Relaxed structures from a DFT study of these cases:
- bis(ethylcyclopentadienyl)ruthenium adsorbed on a full inhibitor layer of butylphosphonic acid (bound by BuPO3H2 + OH* → PC4H10O3* + H2O; 4.7 per nm²) on amorphous Ta2O5 with 4.7 OH per nm²
- the reaction [C4H9O3P]H* + Ru(EtCp)2 → [C4H9O3P]Ru(EtCp)* + EtCpH (Ru(EtCp)2 = bis(ethylcyclopentadienyl)ruthenium) at a full inhibitor layer of butylphosphonic acid (bound by BuPO3H2 + OH* → PC4H10O3* + H2O; 4.7 per nm²) on amorphous Ta2O5 with 4.7 OH per nm²
- bis(ethylcyclopentadienyl)ruthenium adsorbed on a full inhibitor layer of butylphosphonic acid (bound by BuPO3H2 + OH* → PC4H10O3* + H2O; 4.7 per nm²), less one molecule per cell, on amorphous Ta2O5 with 4.7 OH per nm²
- the reaction [C4H9O3P]H* + Ru(EtCp)2 → [C4H9O3P]Ru(EtCp)* + EtCpH (Ru(EtCp)2 = bis(ethylcyclopentadienyl)ruthenium) at a full inhibitor layer of butylphosphonic acid (bound by BuPO3H2 + OH* → PC4H10O3* + H2O; 4.7 per nm²), less one molecule per cell, on amorphous Ta2O5 with 4.7 OH per nm²
- the reaction O-H* + Ru(EtCp)2 → O-Ru(EtCp)* + EtCpH (Ru(EtCp)2 = bis(ethylcyclopentadienyl)ruthenium) at a full inhibitor layer of butylphosphonic acid (bound by BuPO3H2 + OH* → PC4H10O3* + H2O; 4.7 per nm²), less one molecule per cell, on amorphous Ta2O5 with 4.7 OH per nm²

They can include metastable forms and reference structures, such as a clean host or a free molecule. Learned potentials proposed many of the starting structures, and made any amorphous part.

A slab (C27H65O76P5RuTa24), relaxed in r2SCAN+rVV10 with the first 49 atoms held:
198
Lattice="11.1278 0 0 -0.443 11.4116 0 0 0 35" pbc="T T F"
H 3.724 9.519 6
H 2.882 7.387 6.176
O 2.842 9.295 6.318
O 2.924 6.495 6.567
H 0.595 9.244 6.573
H 1.854 0.684 7.546
O 0.745 9.534 7.479
H 6.773 5.905 7.679
O 9.882 7.999 7.74
O 7.698 6.181 7.752
O 4.599 10.291 7.785
O 2.536 0.328 8.125
O 4.84 5.154 8.054
Ta 2.679 9.712 8.248
Ta 3.183 6.081 8.387
O 7.596 0.341 8.471
O 9.711 10.951 8.577
H 5.228 4.593 8.747
O 1.61 5.16 8.701
O 10.525 2.332 8.774
O 10.202 5.142 8.752
Ta 9.133 6.652 8.841
O 3.209 7.957 8.753
Ta 5.841 0.005 9.033
O 1.934 2.64 8.963
Ta 10.502 9.309 9.037
O 4.866 1.625 9.154
Ta 9.224 1.087 9.33
Ta 0.371 3.85 9.551
O 7.918 2.576 9.663
O 1.227 9.525 9.707
Ta 3.028 1.444 9.814
O 8.508 8.423 9.819
O 3.427 10.754 9.916
O -0.254 7.551 10.129
O 3.652 5.793 10.381
O 8.093 5.995 10.474
O 5.946 4.169 10.618
O 5.814 10.594 10.649
Ta 7.89 4.029 10.814
O 9.86 3.814 10.904
O 9.649 0.663 11.041
O 5.704 8.032 10.97
O 10.435 9.963 11.014
O 1.763 1.004 11.234
O 3.557 2.826 11.165
O 1.224 3.877 11.188
Ta 7.494 7.897 11.373
O 2.809 8.551 11.393
Ta 0.798 8.442 11.531
Ta 4.308 4.601 11.575
Ta 4.334 9.557 11.594
Ta -0.243 11.381 12.249
O 1.337 6.809 12.407
O 11.029 1.994 12.532
O 10.114 7.988 12.531
O 7.609 9.391 12.548
O 8.038 3.699 12.624
O 3.613 11.013 12.6
Ta 1.973 2.621 12.697
O 0.944 9.919 12.768
O 7.747 6.756 12.942
Ta 10.057 3.539 13
O 2.874 4.605 12.968
O 5.409 5.308 12.998
O 10.517 5.369 13.193
O 4.88 8.883 13.339
O 1.564 0.815 13.724
O 3.53 2.189 13.67
O 9.724 11 13.71
O 0.856 3.687 13.916
Ta 1.417 5.681 13.909
Ta 9.687 7.083 14.075
O 7.537 0.317 14.158
Ta 8.139 10.163 14.202
Ta 3.391 0.292 14.251
Ta 6.632 5.825 14.325
O 2.957 6.895 14.512
O 9.334 3.046 14.674
O 5.163 0.699 14.848
O 8.565 5.605 14.941
O 0.228 7.054 14.863
Ta 4.062 8.257 14.933
O 8.741 8.465 14.962
O 3.035 9.832 15.009
O 5.853 7.25 15.182
H -0.219 9.839 15.387
O 6.589 4.49 15.639
Ta 6.671 0.557 15.904
O 1.604 5.145 15.907
H 0.16 1.041 16.043
O 7.322 2.266 16.064
Ta 8.43 3.901 16.14
O 7.258 10.263 16.081
O 2.943 0.777 16.253
C -0.386 10.236 16.374
O 10.396 4.368 16.527
C 0.049 0.216 16.734
O 4.318 8.274 16.941
P 0.575 4.949 17.017
H 6.577 7.541 17.112
O 5.176 0.032 17.286
Ru 8.877 10.808 17.281
P 3.687 0.327 17.507
C 10.505 9.478 17.547
O 8.258 5.389 17.559
H 10.396 8.403 17.586
H 1.245 2.83 17.656
H 2.248 9.7 17.742
O 0.246 6.275 17.768
H 1.028 6.935 17.831
O 7.659 0.577 17.965
O 8.831 2.888 17.985
O 6.902 7.475 18.032
O 2.098 7.927 18.034
P 3.572 7.644 18.14
C 11.033 0.298 18.155
C 1.312 3.797 18.163
H 2.371 4.055 18.222
O 3.793 6.095 18.184
O 2.506 10.54 18.186
H 4.71 5.754 18.432
H 4.049 2.443 18.484
P 7.326 6.043 18.55
H 10.998 1.215 18.726
P 7.872 1.934 18.686
C 10.42 10.388 18.668
C 3.558 1.527 18.82
H 2.496 1.741 18.949
O 6.468 2.593 18.88
H 6.381 3.605 18.857
O 6.12 5.183 18.896
H 10.722 3.906 19.478
C 0.68 3.775 19.557
H 5.342 8.29 19.587
C 4.255 8.355 19.638
H 3.994 9.415 19.609
H 9.155 6.968 19.731
H 5.181 0.702 19.98
H 0.835 2.787 20.012
C 8.266 6.405 20.029
C 4.154 1.042 20.141
H 1.091 5.82 20.076
H 0.721 8.478 20.074
C 10.284 9.975 20.096
H 9.489 1.146 20.216
H 9.487 9.23 20.187
C 8.469 1.517 20.323
H 8.618 5.424 20.366
H 3.586 0.175 20.496
H 2.361 4.701 20.516
C 1.272 4.825 20.492
H 1.295 10.089 20.45
H 7.859 0.663 20.641
C 0.473 9.391 20.616
H 9.987 10.829 20.71
H 4.678 3.005 20.83
H 2.616 7.592 20.821
C 3.703 7.696 20.901
H 7.361 8.152 20.92
H 4.098 6.678 20.991
H 9.065 3.45 21.067
H 6.447 6.669 21.14
C 7.459 7.083 21.139
C 4.137 2.13 21.206
H 3.103 2.457 21.373
C 8.413 2.625 21.369
H 7.397 3.029 21.435
H 0.41 9.167 21.682
C 0.708 4.735 21.901
H 10.755 4.907 21.9
H 10.131 7.224 21.949
H 3.623 9.503 22.057
C 4.029 8.49 22.161
H 0.884 3.747 22.337
H 5.115 8.606 22.251
H 5.788 1.356 22.376
C 4.748 1.663 22.52
C 8.063 6.884 22.528
H 1.157 5.477 22.565
H 9.331 8.634 22.639
H 9.883 1.732 22.655
C 8.855 2.105 22.734
H 8.149 5.808 22.713
C 9.42 7.547 22.712
H 4.207 0.802 22.922
H 8.237 1.239 22.998
H 4.734 2.45 23.277
H 7.362 7.267 23.277
H 2.375 7.765 23.359
C 3.465 7.836 23.415
H 3.853 6.821 23.535
H 9.43 3.993 23.637
H 9.855 7.31 23.685
C 8.768 3.148 23.838
H 7.75 3.534 23.931
H 3.717 8.399 24.316
H 9.054 2.726 24.803

A slab (C20H57O76P5Ta24), relaxed in r2SCAN+rVV10 with the first 49 atoms held:
182
Lattice="11.1278 0 0 -0.443 11.4116 0 0 0 32.5" pbc="T T F"
H 3.724 9.519 6
H 2.882 7.387 6.176
O 2.842 9.295 6.318
O 2.924 6.495 6.567
H 0.595 9.244 6.573
H 1.854 0.684 7.546
O 0.745 9.534 7.479
H 6.773 5.905 7.679
O 9.882 7.999 7.74
O 7.698 6.181 7.752
O 4.599 10.291 7.785
O 2.536 0.328 8.125
O 4.84 5.154 8.054
Ta 2.679 9.712 8.248
Ta 3.183 6.081 8.387
O 7.596 0.341 8.471
O 9.711 10.951 8.577
H 5.228 4.593 8.747
O 1.61 5.16 8.701
O 10.525 2.332 8.774
O 10.202 5.142 8.752
Ta 9.133 6.652 8.841
O 3.209 7.957 8.753
Ta 5.841 0.005 9.033
O 1.934 2.64 8.963
Ta 10.502 9.309 9.037
O 4.866 1.625 9.154
Ta 9.224 1.087 9.33
Ta 0.371 3.85 9.551
O 7.918 2.576 9.663
O 1.227 9.525 9.707
Ta 3.028 1.444 9.814
O 8.508 8.423 9.819
O 3.427 10.754 9.916
O -0.254 7.551 10.129
O 3.652 5.793 10.381
O 8.093 5.995 10.474
O 5.946 4.169 10.618
O 5.814 10.594 10.649
Ta 7.89 4.029 10.814
O 9.86 3.814 10.904
O 9.649 0.663 11.041
O 5.704 8.032 10.97
O 10.435 9.963 11.014
O 1.763 1.004 11.234
O 3.557 2.826 11.165
O 1.224 3.877 11.188
Ta 7.494 7.897 11.373
O 2.809 8.551 11.393
Ta 0.8 8.447 11.536
Ta 4.307 4.616 11.576
Ta 4.338 9.546 11.592
Ta -0.25 11.366 12.285
O 1.33 6.803 12.435
O 7.563 9.458 12.5
O 11.034 1.994 12.575
O 8.058 3.72 12.627
O 10.099 7.99 12.559
O 3.689 11.031 12.606
Ta 1.995 2.617 12.697
O 0.961 9.912 12.759
O 5.426 5.434 12.897
Ta 10.09 3.577 12.992
O 2.9 4.635 12.985
O 7.781 6.816 12.968
O 10.479 5.403 13.294
O 4.871 8.798 13.296
O 1.629 0.807 13.715
O 3.562 2.227 13.67
O 9.724 10.964 13.706
O 0.88 3.725 13.897
Ta 1.467 5.723 13.958
Ta 9.718 7.123 14.142
Ta 8.07 10.096 14.174
Ta 3.467 0.323 14.252
Ta 6.643 5.822 14.284
H 8.656 1.438 14.444
O 8.063 0.661 14.504
O 2.973 6.916 14.6
O 9.318 3.055 14.667
O 5.277 0.773 14.828
O 0.269 7.138 14.86
Ta 4.124 8.289 14.961
O 8.865 8.637 15.028
O 3.113 9.871 14.963
O 8.499 5.744 15.088
O 6.616 4.282 15.306
O 5.818 7.145 15.256
O 6.558 10.092 15.345
Ta 6.656 0.53 16.029
O 1.455 5.172 15.981
O 3.04 0.761 16.239
Ta 8.365 3.855 16.181
O 7.155 2.284 16.378
H 0.04 0.497 16.674
O 10.171 4.776 16.671
H 6.585 7.303 16.951
O 4.347 8.398 16.954
P 0.419 5.239 17.104
H 9.688 9.704 17.23
O 5.252 0.134 17.409
O 8.226 0.138 17.397
O 9.376 2.474 17.423
H 4.589 2.814 17.53
P 3.797 0.662 17.557
H 0.269 9.759 17.584
C 10.889 0.252 17.707
O 0.212 6.687 17.678
O 7.154 7.235 17.749
O 7.69 4.749 17.807
H 0.975 7.313 17.753
C 10.428 10.144 17.903
P 9.317 1.048 17.96
H 1.009 3.186 17.987
H 2.982 2.764 18.213
P 3.536 8.042 18.224
O 2.135 8.599 18.171
H 0.501 0.74 18.348
C 3.958 2.285 18.256
H 2.349 10.21 18.301
C 0.984 4.185 18.432
O 3.454 6.488 18.367
P 7.065 5.917 18.609
H 4.359 6.07 18.61
O 2.58 11.167 18.556
H 2.007 4.485 18.665
O 5.688 5.592 19.089
H 10.169 8.585 19.321
C 10.13 9.678 19.328
H 10.175 4.228 19.368
O 9.137 1.147 19.544
H 9.172 6.474 19.482
H 5.493 8.375 19.512
H 4.439 9.779 19.52
C 4.453 8.691 19.617
H 9.1 9.948 19.589
C 4.549 2.379 19.665
C 0.094 4.196 19.683
H 5.419 1.715 19.752
H 8.473 1.801 19.793
H 4.924 3.399 19.791
C 8.206 6.245 19.943
H 0.379 6.289 20.13
H 0.219 3.239 20.204
H 0.983 9.918 20.177
H 7.633 8.282 20.328
C -0.045 10.213 20.391
H 8.323 5.3 20.484
H -0.076 11.304 20.455
H 2.629 2.642 20.575
H 3.252 1.016 20.727
H 2.565 5.145 20.717
C 0.393 5.332 20.662
C 3.542 2.068 20.766
C 7.772 7.356 20.895
C 3.858 8.221 20.947
H 2.777 8.402 20.948
H 3.992 7.139 21.02
H 6.801 7.1 21.33
C 1.714 5.175 21.402
H 10.71 5.376 21.395
H -0.307 9.828 21.379
H 4.626 10.929 21.412
H 9.774 7.76 21.546
H 1.725 4.257 21.994
C 8.792 7.599 22.001
C 4.082 2.421 22.144
H 1.879 6.013 22.083
H 4.297 3.491 22.213
H 5.561 8.729 22.158
C 4.481 8.894 22.167
H 8.324 9.695 22.279
C 4.2 10.386 22.259
H 3.125 10.586 22.268
H 5.01 1.883 22.351
H 8.885 6.695 22.614
H 3.372 2.168 22.933
C 8.435 8.789 22.881
H 4.101 8.399 23.066
H 4.627 10.813 23.168
H 7.494 8.624 23.41
H 9.207 8.978 23.628

A slab (C20H57O76P5Ta24), relaxed in r2SCAN+rVV10 with the first 49 atoms held:
182
Lattice="11.1278 0 0 -0.443 11.4116 0 0 0 32.5" pbc="T T F"
H 3.724 9.519 6
H 2.882 7.387 6.176
O 2.842 9.295 6.318
O 2.924 6.495 6.567
H 0.595 9.244 6.573
H 1.854 0.684 7.546
O 0.745 9.534 7.479
H 6.773 5.905 7.679
O 9.882 7.999 7.74
O 7.698 6.181 7.752
O 4.599 10.291 7.785
O 2.536 0.328 8.125
O 4.84 5.154 8.054
Ta 2.679 9.712 8.248
Ta 3.183 6.081 8.387
O 7.596 0.341 8.471
O 9.711 10.951 8.577
H 5.228 4.593 8.747
O 1.61 5.16 8.701
O 10.525 2.332 8.774
O 10.202 5.142 8.752
Ta 9.133 6.652 8.841
O 3.209 7.957 8.753
Ta 5.841 0.005 9.033
O 1.934 2.64 8.963
Ta 10.502 9.309 9.037
O 4.866 1.625 9.154
Ta 9.224 1.087 9.33
Ta 0.371 3.85 9.551
O 7.918 2.576 9.663
O 1.227 9.525 9.707
Ta 3.028 1.444 9.814
O 8.508 8.423 9.819
O 3.427 10.754 9.916
O -0.254 7.551 10.129
O 3.652 5.793 10.381
O 8.093 5.995 10.474
O 5.946 4.169 10.618
O 5.814 10.594 10.649
Ta 7.89 4.029 10.814
O 9.86 3.814 10.904
O 9.649 0.663 11.041
O 5.704 8.032 10.97
O 10.435 9.963 11.014
O 1.763 1.004 11.234
O 3.557 2.826 11.165
O 1.224 3.877 11.188
Ta 7.494 7.897 11.373
O 2.809 8.551 11.393
Ta 0.802 8.447 11.533
Ta 4.309 4.615 11.577
Ta 4.336 9.55 11.593
Ta -0.253 11.361 12.291
O 1.328 6.796 12.422
O 10.09 7.987 12.547
O 7.55 9.457 12.506
O 11.036 1.99 12.573
O 8.06 3.716 12.625
O 3.681 11.027 12.613
Ta 1.995 2.613 12.697
O 0.955 9.905 12.767
O 5.427 5.418 12.912
Ta 10.094 3.573 12.986
O 2.899 4.632 12.983
O 7.776 6.812 12.966
O 10.481 5.401 13.286
O 4.865 8.801 13.294
O 1.627 0.802 13.716
O 3.56 2.225 13.668
O 9.711 10.956 13.703
O 0.879 3.723 13.9
Ta 1.468 5.722 13.949
Ta 9.719 7.12 14.13
Ta 8.053 10.094 14.181
Ta 3.465 0.323 14.264
Ta 6.642 5.831 14.295
H 8.648 1.436 14.444
O 8.058 0.657 14.517
O 2.975 6.923 14.571
O 9.319 3.036 14.656
O 5.275 0.784 14.823
O 0.273 7.138 14.845
Ta 4.131 8.28 14.96
O 8.851 8.627 15.019
O 3.143 9.883 14.999
O 8.509 5.741 15.074
O 5.835 7.175 15.246
O 6.625 4.307 15.346
O 6.549 10.099 15.37
Ta 6.642 0.547 16.038
O 1.494 5.188 15.988
O 3.027 0.812 16.233
Ta 8.387 3.855 16.169
O 7.173 2.293 16.368
H 0.024 0.485 16.644
O 10.208 4.756 16.609
O 4.3 8.282 16.965
H 9.614 9.719 17.016
P 0.427 5.256 17.081
H 6.559 7.4 17.205
O 8.18 0.146 17.436
O 5.22 0.199 17.418
O 9.391 2.475 17.439
H 0.154 9.68 17.53
P 3.76 0.723 17.568
H 4.502 2.916 17.589
O 0.178 6.719 17.611
C 10.842 0.207 17.659
H 0.936 7.338 17.688
O 7.794 4.782 17.812
C 10.302 10.091 17.776
P 9.297 1.053 17.96
O 7.005 7.178 18.047
H 0.921 3.234 18.101
O 2.116 8.759 18.189
H 0.469 0.624 18.333
C 3.895 2.334 18.294
H 2.902 2.779 18.277
O 5.354 5.239 18.307
P 3.493 8.147 18.275
H 2.309 10.254 18.315
C 0.931 4.261 18.477
P 6.763 5.684 18.518
H 4.167 6.058 18.475
O 3.322 6.639 18.626
O 2.533 11.235 18.557
H 1.958 4.53 18.727
H 9.828 8.457 19.052
C 9.856 9.548 19.133
H 4.738 9.947 19.117
H 10.097 4.522 19.346
H 8.811 9.838 19.322
O 9.091 1.226 19.536
C 4.499 8.958 19.517
H 5.447 8.416 19.566
H 5.428 1.825 19.741
C 4.498 2.406 19.7
C -0.001 4.403 19.694
H 4.786 3.449 19.857
H 8.917 0.38 19.966
H 0.459 6.478 20.079
H 0.643 9.586 20.122
C 7.265 5.649 20.237
H 0.014 3.46 20.251
H 8.243 6.134 20.32
C -0.372 9.944 20.298
H 7.427 4.584 20.441
H -0.318 11.028 20.435
C 0.379 5.543 20.641
H 2.588 2.471 20.679
H 2.526 5.182 20.739
H 3.361 0.903 20.767
C 3.557 1.978 20.822
H 2.842 9.527 20.766
C 3.834 9.079 20.884
H 5.245 5.897 20.952
C 6.254 6.225 21.225
H 6.252 7.317 21.159
H 10.404 9.509 21.237
H 3.675 8.084 21.316
C 1.671 5.292 21.411
H 10.689 5.681 21.357
H 4.844 10.907 21.37
C 4.648 9.938 21.845
H 1.598 4.385 22.018
H 5.628 9.476 22.012
H 1.895 6.126 22.08
C 4.115 2.345 22.19
H 4.254 3.427 22.273
H 5.088 1.874 22.357
H 6.542 4.719 22.726
C 6.542 5.812 22.664
H 7.551 6.136 22.941
H 3.451 2.031 22.997
H 2.979 10.658 23.018
C 3.935 10.151 23.173
H 4.512 6.064 23.378
C 5.524 6.387 23.638
H 5.536 7.48 23.616
H 3.727 9.197 23.664
H 4.528 10.76 23.859
H 5.723 6.072 24.663

A slab (C34H75O76P5RuTa24), relaxed in r2SCAN+rVV10 with the first 49 atoms held:
215
Lattice="11.1278 0 0 -0.443 11.4116 0 0 0 35" pbc="T T F"
H 3.724 9.519 6
H 2.882 7.387 6.176
O 2.842 9.295 6.318
O 2.924 6.495 6.567
H 0.595 9.244 6.573
H 1.854 0.684 7.546
O 0.745 9.534 7.479
H 6.773 5.905 7.679
O 9.882 7.999 7.74
O 7.698 6.181 7.752
O 4.599 10.291 7.785
O 2.536 0.328 8.125
O 4.84 5.154 8.054
Ta 2.679 9.712 8.248
Ta 3.183 6.081 8.387
O 7.596 0.341 8.471
O 9.711 10.951 8.577
H 5.228 4.593 8.747
O 1.61 5.16 8.701
O 10.525 2.332 8.774
O 10.202 5.142 8.752
Ta 9.133 6.652 8.841
O 3.209 7.957 8.753
Ta 5.841 0.005 9.033
O 1.934 2.64 8.963
Ta 10.502 9.309 9.037
O 4.866 1.625 9.154
Ta 9.224 1.087 9.33
Ta 0.371 3.85 9.551
O 7.918 2.576 9.663
O 1.227 9.525 9.707
Ta 3.028 1.444 9.814
O 8.508 8.423 9.819
O 3.427 10.754 9.916
O -0.254 7.551 10.129
O 3.652 5.793 10.381
O 8.093 5.995 10.474
O 5.946 4.169 10.618
O 5.814 10.594 10.649
Ta 7.89 4.029 10.814
O 9.86 3.814 10.904
O 9.649 0.663 11.041
O 5.704 8.032 10.97
O 10.435 9.963 11.014
O 1.763 1.004 11.234
O 3.557 2.826 11.165
O 1.224 3.877 11.188
Ta 7.494 7.897 11.373
O 2.809 8.551 11.393
Ta 0.799 8.444 11.532
Ta 4.311 4.617 11.578
Ta 4.338 9.547 11.587
Ta -0.255 11.359 12.29
O 1.331 6.793 12.427
O 10.076 7.972 12.522
O 7.519 9.45 12.53
O 11.029 1.986 12.578
O 8.052 3.684 12.62
O 3.698 11.03 12.607
Ta 1.994 2.61 12.698
O 0.943 9.894 12.774
O 5.411 5.44 12.911
Ta 10.073 3.554 13
O 2.896 4.625 12.987
O 7.761 6.803 12.954
O 10.473 5.383 13.267
O 4.858 8.801 13.302
O 1.627 0.798 13.707
O 3.569 2.216 13.667
O 9.679 10.948 13.672
O 0.873 3.714 13.901
Ta 1.464 5.709 13.946
Ta 9.707 7.095 14.099
Ta 8.04 10.093 14.202
Ta 3.474 0.319 14.256
Ta 6.615 5.857 14.309
H 8.643 1.446 14.523
O 8.08 0.649 14.625
O 2.961 6.91 14.604
O 9.292 3.045 14.68
O 0.258 7.112 14.835
O 5.266 0.721 14.893
Ta 4.109 8.288 14.957
O 8.837 8.603 14.977
O 3.095 9.868 14.97
O 8.484 5.749 15.054
O 6.579 4.335 15.347
O 5.806 7.196 15.275
O 6.594 10.102 15.477
O 1.487 5.138 15.998
Ta 6.649 0.546 16.125
O 2.979 0.783 16.22
Ta 8.345 3.867 16.191
H 9.909 10.806 16.151
O 7.122 2.322 16.336
O 10.185 4.746 16.567
H 0.259 10.349 16.929
O 4.323 8.422 16.986
P 0.393 5.26 17.055
H 9.857 8.516 17.089
C 10.339 10.587 17.135
H 6.425 7.572 17.314
O 5.165 0.281 17.502
H 0.217 1.221 17.45
H 4.389 2.965 17.502
O 0.154 6.734 17.534
H 0.867 7.406 17.467
P 3.691 0.768 17.562
O 9.207 2.61 17.59
O 8.043 0.304 17.672
O 7.728 4.955 17.748
C 9.656 9.363 17.738
H 8.572 9.5 17.711
O 1.974 8.794 17.903
C 10.752 0.459 17.966
H 2.734 2.848 18.041
O 6.856 7.302 18.149
P 3.317 8.15 18.125
C 3.729 2.428 18.195
O 5.256 5.303 18.229
H 3.991 6.065 18.215
H 2.193 10.351 18.229
P 9.136 1.225 18.278
H 0.674 3.306 18.345
O 3.119 6.607 18.274
P 6.653 5.763 18.483
C 0.755 4.372 18.566
O 2.453 11.28 18.562
H 0.102 0.297 18.934
H 1.778 4.595 18.872
C 10.107 9.002 19.145
H 9.951 5.16 19.163
H 0.065 8.903 19.195
H 9.675 8.04 19.437
H 7.509 9.509 19.387
H 6.49 0.322 19.6
C 4.199 2.636 19.635
C 10.858 4.788 19.646
H 4.086 9.83 19.599
H 4.465 3.692 19.727
H 5.056 8.37 19.728
C 4.031 8.742 19.659
O 8.926 1.456 19.778
H 5.129 2.08 19.814
H 9.792 9.747 19.875
H 0.551 6.728 20.087
H 10.539 3.902 20.195
C 7.124 5.617 20.21
H 7.325 4.545 20.337
H 8.083 6.129 20.345
C 7.187 9.963 20.308
C 6.362 11.126 20.433
H 2.231 2.813 20.451
C 0.254 5.829 20.632
H 2.125 8.468 20.645
H 2.915 1.222 20.651
H 10.876 2.158 20.704
C 3.159 2.286 20.691
C 3.185 8.27 20.846
H 2.31 5.172 20.875
H 3.282 7.187 20.919
H 0.09 11.031 20.865
H 5.105 5.684 20.956
C 6.089 6.084 21.227
H 5.998 7.174 21.197
H 10.554 6.125 21.29
Ru 8.744 0.097 21.441
C 11.01 0.163 21.536
C 1.415 5.332 21.481
H 3.346 10.953 21.481
C 7.453 9.503 21.625
C 10.983 1.662 21.665
C 6.117 11.385 21.797
H 8.911 3.632 21.92
H 8.052 8.639 21.875
H 1.178 4.38 21.962
C 3.615 2.678 22.089
H 5.959 0.771 22.202
H 0.756 2.058 22.16
H 3.788 3.755 22.155
C 3.568 8.914 22.175
H 1.676 6.049 22.264
H 4.659 8.911 22.265
H 1.945 10.332 22.349
C 3.037 10.331 22.323
H 4.555 2.185 22.352
C 9.746 1.785 22.533
C 6.44 5.642 22.642
C 6.792 10.373 22.563
H 6.499 4.548 22.663
C 9.991 11.002 22.686
C 9.059 3.072 22.848
H 2.882 2.41 22.854
H 7.446 6.002 22.893
H 3.188 8.295 22.996
H 10.1 9.979 23.015
H 8.063 2.855 23.245
H 3.393 10.811 23.238
C 9.649 0.614 23.32
H 4.432 5.772 23.448
H 10.83 4.172 23.486
C 5.44 6.123 23.684
H 5.402 7.214 23.718
C 9.834 3.926 23.856
C 6.611 10.159 24.034
H 9.31 4.863 24.055
H 9.065 0.502 24.222
H 7.598 8.233 24.19
H 5.598 9.759 24.167
H 6.607 11.126 24.548
H 5.696 5.764 24.683
C 7.603 9.205 24.687
H 8.621 9.591 24.658
H 9.951 3.396 24.804
H 7.339 9.038 25.732
